Relaxed structures: P63/mmc MoTe2(0001) on Pnnm OsAs2(010)

3 cells of MoTe2(0001) on 2 of OsAs2(010), with [01-10] along [001]; the film is strained by +1.7% and −1.4% in the plane and −0.1% along its normal. The learned potential PET-MAD placed the film on the substrate, for up to three pairs of terminations. DFT then relaxed up to 6 Å on each side of the interface, with the rest of the substrate held and the rest of the film rigid, and the same atoms of each slab alone.

The interface (32 As, 12 Mo, 16 Os and 24 Te atoms), relaxed in r2SCAN+rVV10:
84
Lattice="-6.0548 0 0 -3.0274 -5.4111 0 0 0 64" pbc="T T F"
As -6.056 -0.938 6.815
As -3.029 -0.938 6.815
Os -4.545 -2.621 7.831
Os -1.517 -2.621 7.831
As -6.053 -4.453 8.515
As -3.025 -4.453 8.515
As -4.539 -1.788 10.003
As -1.511 -1.788 10.003
Os -6.054 -5.404 10.811
Os -3.026 -5.404 10.811
As -7.567 -3.661 11.646
As -4.54 -3.661 11.646
As -6.055 -0.923 13.07
As -3.027 -0.923 13.07
Os -4.541 -2.706 13.898
Os -1.514 -2.706 13.898
As -6.055 -4.488 14.727
As -3.027 -4.488 14.727
As -4.541 -1.782 16.168
As -1.514 -1.782 16.168
Os -3.027 0 16.997
Os 0 0 16.997
As -7.569 -3.629 17.826
As -4.541 -3.629 17.826
As -6.055 -0.923 19.266
As -3.027 -0.923 19.266
Os -4.541 -2.706 20.095
Os -1.514 -2.706 20.095
As -6.055 -4.488 20.924
As -3.027 -4.488 20.924
As -4.541 -1.782 22.365
As -1.514 -1.782 22.365
Os -3.027 0 23.193
Os 0 0 23.193
As -7.569 -3.629 24.022
As -4.541 -3.629 24.022
As -6.059 -0.938 25.442
As -3.028 -0.915 25.464
Os -4.537 -2.685 26.279
Os -1.525 -2.692 26.284
As -6.058 -4.456 27.123
As -3.035 -4.486 27.086
As -4.526 -1.715 28.539
As -1.545 -1.73 28.555
Os -3.045 -5.365 29.246
Os -6.061 -5.273 29.334
As -7.623 -3.596 30.201
As -4.511 -3.57 30.188
Te -6.115 -2.006 32.581
Te -3.082 -0.266 32.557
Te -3.082 -3.858 32.94
Mo -5.329 -3.845 34.452
Mo -2.002 -1.866 34.472
Mo -5.008 -0.409 34.483
Te -3.094 -3.841 36.114
Te -6.116 -2.046 36.332
Te -3.079 -0.221 36.34
Te -5.144 -3.818 39.76
Te -2.117 -2.014 39.76
Te -5.144 -0.21 39.76
Mo -3.112 -3.818 41.553
Mo -6.139 -2.015 41.553
Mo -3.112 -0.211 41.553
Te -5.144 -3.82 43.347
Te -2.117 -2.016 43.347
Te -5.144 -0.213 43.347
Te -3.111 -3.822 46.878
Te -6.139 -2.019 46.878
Te -3.111 -0.215 46.878
Mo -5.145 -3.822 48.671
Mo -2.118 -2.018 48.671
Mo -5.145 -0.215 48.671
Te -3.111 -3.823 50.463
Te -6.139 -2.019 50.463
Te -3.111 -0.215 50.463
Te -5.159 -3.816 53.945
Te -2.132 -2.012 53.945
Te -5.159 -0.208 53.945
Mo -3.128 -3.816 55.736
Mo -6.155 -2.012 55.736
Mo -3.128 -0.209 55.736
Te -5.158 -3.819 57.526
Te -2.131 -2.015 57.526
Te -5.158 -0.211 57.526

The strained slab of P63/mmc MoTe2(0001) alone (12 Mo and 24 Te atoms), relaxed in r2SCAN+rVV10:
36
Lattice="-6.0548 0 0 -3.0274 -5.4111 0 0 0 38.4" pbc="T T F"
Te -3.087 -3.683 6.788
Te -6.113 -1.88 6.787
Te -3.086 -0.077 6.787
Mo -5.122 -3.683 8.575
Mo -2.093 -1.879 8.575
Mo -5.121 -0.076 8.575
Te -3.086 -3.682 10.367
Te -6.115 -1.879 10.368
Te -3.087 -0.075 10.367
Te -5.162 -3.675 13.847
Te -2.134 -1.871 13.847
Te -5.162 -0.068 13.847
Mo -3.129 -3.676 15.64
Mo -6.157 -1.872 15.64
Mo -3.129 -0.068 15.64
Te -5.162 -3.677 17.435
Te -2.134 -1.874 17.435
Te -5.162 -0.07 17.435
Te -3.129 -3.68 20.965
Te -6.157 -1.876 20.965
Te -3.129 -0.072 20.965
Mo -5.162 -3.679 22.758
Mo -2.135 -1.876 22.758
Mo -5.162 -0.072 22.758
Te -3.129 -3.68 24.551
Te -6.157 -1.877 24.551
Te -3.129 -0.073 24.551
Te -5.177 -3.673 28.032
Te -2.15 -1.869 28.032
Te -5.177 -0.066 28.032
Mo -3.145 -3.673 29.823
Mo -6.173 -1.87 29.823
Mo -3.145 -0.066 29.823
Te -5.176 -3.676 31.613
Te -2.148 -1.872 31.613
Te -5.176 -0.069 31.613
